Relaxed surfaces of LaNdCo2 (R3m)

Miller indices refer to the conventional cell with roughly a = 4.0 Å, c = 19.2 Å. A slab's termination, or an adsorbate's site, needn't be the most stable one. Unless it was free, the lattice is the bulk crystal's, which may come from another functional.

A (0001) slab (4 Co, 2 La and 2 Nd atoms, net moment 0.2 μB), relaxed in r2SCAN with the first 2 atoms held:
8
Lattice="3.9968 0 0 -1.9984 3.4614 0 0 0 26.9734" pbc="T T F"
Nd 0 2.308 11.757
La 1.998 1.154 15.217
La 0 2.308 7.886
Co 0 0 9.737
Co 1.998 1.154 9.841
Co 0 2.308 17.219
Co 0 0 17.31
Nd 1.998 1.154 19.098
